Relaxed surfaces of NaCoO2 (R-3m)

Miller indices refer to the conventional cell with roughly a = 2.9 Å, c = 15.4 Å. A slab's termination, or an adsorbate's site, needn't be the most stable one. Unless it was free, the lattice is the bulk crystal's, which may come from another functional.

A (10-14) slab (7 Co, 7 Na and 14 O atoms), relaxed in r2SCAN+rVV10:
28
Lattice="2.874 0 0 0 6.1145 0 0 0 27.6892" pbc="T T F"
Na 1.437 2.032 7.349
O 0 3.871 7.443
O 0 0.25 7.746
Co 1.437 5.068 7.677
O 1.437 5.2 9.519
Na 0 3.356 9.637
Co 0 0.354 9.671
O 1.437 1.614 9.821
O 0 0.429 11.6
Co 1.437 1.704 11.754
Na 1.437 4.754 11.758
O 0 2.98 11.914
O 1.437 1.783 13.682
Na 0 0 13.845
Co 0 3.057 13.845
O 1.437 4.332 14.007
O 0 3.135 15.775
Na 1.437 1.361 15.931
Co 1.437 4.411 15.936
O 0 5.686 16.089
O 1.437 4.5 17.868
Co 0 5.76 18.018
Na 0 2.758 18.052
O 1.437 0.915 18.17
O 0 5.865 19.943
Co 1.437 1.047 20.012
O 0 2.244 20.246
Na 1.437 4.083 20.34

A (10-17) slab (14 Co, 14 Na and 28 O atoms), relaxed in r2SCAN+rVV10:
56
Lattice="5.748 0 0 -1.437 7.7525 0 0 0 26.3614" pbc="T T F"
Na 4.312 7.387 7.305
O 0.003 5.994 8.089
O 2.871 5.996 8.091
Co 4.311 4.749 8.382
Co 1.437 4.771 8.365
O 0.004 3.529 8.464
O 2.87 3.544 8.473
Na 1.468 1.85 8.99
Na 4.28 1.85 8.99
O 0 0.19 9.64
O 2.874 0.183 9.695
Co 0.007 6.676 9.882
Co 2.867 6.676 9.883
O 1.436 5.412 10.102
O 4.312 5.414 10.103
Na 0.001 3.696 10.726
Na 2.873 3.704 10.732
O 1.438 2.054 11.339
O 4.31 2.054 11.338
Co 0 0.792 11.514
Co 2.874 0.786 11.522
O -0.004 7.274 11.715
O 2.878 7.274 11.716
Na 1.437 5.597 12.372
Na 4.311 5.595 12.372
O 0 3.926 13.007
O 2.874 3.921 12.996
Co 1.438 2.649 13.181
Co 4.31 2.65 13.18
O 0 1.374 13.354
O 2.874 1.378 13.365
Na 0 7.457 13.99
Na 2.874 7.455 13.989
O 1.433 5.778 14.646
O 4.315 5.778 14.646
Co 0 4.507 14.847
Co 2.874 4.513 14.839
O 1.438 3.245 15.023
O 4.31 3.245 15.023
Na -0.001 1.603 15.635
Na 2.875 1.596 15.629
O -0.001 7.637 16.258
O 2.875 7.64 16.259
Co 1.444 6.376 16.479
Co 4.304 6.376 16.48
O 0 5.11 16.721
O 2.874 5.116 16.667
Na 1.469 3.45 17.372
Na 4.28 3.449 17.371
O -0.004 1.77 17.897
O 2.878 1.755 17.889
Co 4.311 0.529 17.996
Co 1.437 0.55 17.979
O 1.44 7.056 18.271
O 4.308 7.058 18.272
Na -0.001 5.665 19.056

A (10-11) slab (12 Co, 12 Na and 24 O atoms), relaxed in r2SCAN+rVV10:
48
Lattice="5.3969 0 0 1.5305 5.5405 0 0 0 29.5627" pbc="T T F"
Na 1.733 5.489 7.242
O 2.099 0.89 7.971
O 2.841 3.707 8.015
Co 3.371 2.059 8.698
Co 4.154 4.807 8.713
O 4.141 0.356 9.271
O 4.847 3.124 9.323
Na 0.729 1.336 9.726
Na 1.456 4.026 9.752
O 2.78 2.204 10.45
O 3.551 4.992 10.451
Co 3.464 0.535 11.098
Co 4.21 3.308 11.11
O 4.902 1.631 11.752
O 5.664 4.395 11.753
Na 1.515 2.562 12.312
Na 2.278 5.335 12.298
O 2.78 0.723 12.89
O 3.538 3.495 12.909
Co 4.226 1.814 13.554
Co 4.991 4.584 13.555
O 4.908 0.134 14.21
O 5.672 2.907 14.213
Na 1.532 1.066 14.776
Na 2.294 3.841 14.787
O 3.551 2 15.35
O 4.315 4.772 15.353
Co 4.233 0.322 16.008
Co 4.997 3.092 16.009
O 5.686 1.411 16.654
O 6.443 4.184 16.673
Na 2.311 2.344 17.251
Na 3.079 5.112 17.265
O 3.559 0.512 17.81
O 4.321 3.275 17.811
Co 5.013 1.599 18.452
Co 5.76 4.371 18.464
O 1.047 2.702 19.113
O 1.806 5.455 19.112
Na 2.37 0.88 19.811
Na 3.098 3.571 19.836
O 4.376 1.783 20.24
O 5.082 4.55 20.291
Co 5.069 0.099 20.849
Co 5.852 2.848 20.864
O 0.986 1.2 21.548
O 1.727 4.016 21.592
Na 3.624 4.958 22.321

A (1 0 -1 10) slab (8 Co, 8 Na and 16 O atoms), relaxed in r2SCAN+rVV10:
32
Lattice="2.874 0 0 0 9.7574 0 0 0 24.7887" pbc="T T F"
Na 0 4.027 7.02
O 0 1.871 7.484
Co 1.437 0.683 7.941
O 0 9.244 8.22
O 1.437 3.963 8.727
Na 1.437 7.586 8.982
Co 0 2.756 9.183
O 1.437 1.548 9.575
O 0 6.111 10.008
Co 1.437 4.907 10.408
Na 0 9.704 10.455
O 0 3.68 10.848
O 1.437 8.211 11.335
Co 0 7.001 11.726
Na 1.437 2.112 11.769
O 1.437 5.777 12.12
O 0 0.572 12.669
Na 0 4.237 13.02
Co 1.437 9.106 13.063
O 0 7.895 13.453
O 1.437 2.669 13.94
Na 1.437 6.402 14.334
Co 0 1.442 14.38
O 1.437 0.238 14.78
O 0 4.801 15.213
Co 1.437 3.593 15.605
Na 0 8.521 15.807
O 0 2.386 16.061
O 1.437 6.862 16.568
Co 0 5.666 16.848
O 1.437 4.478 17.304
Na 1.437 2.322 17.769
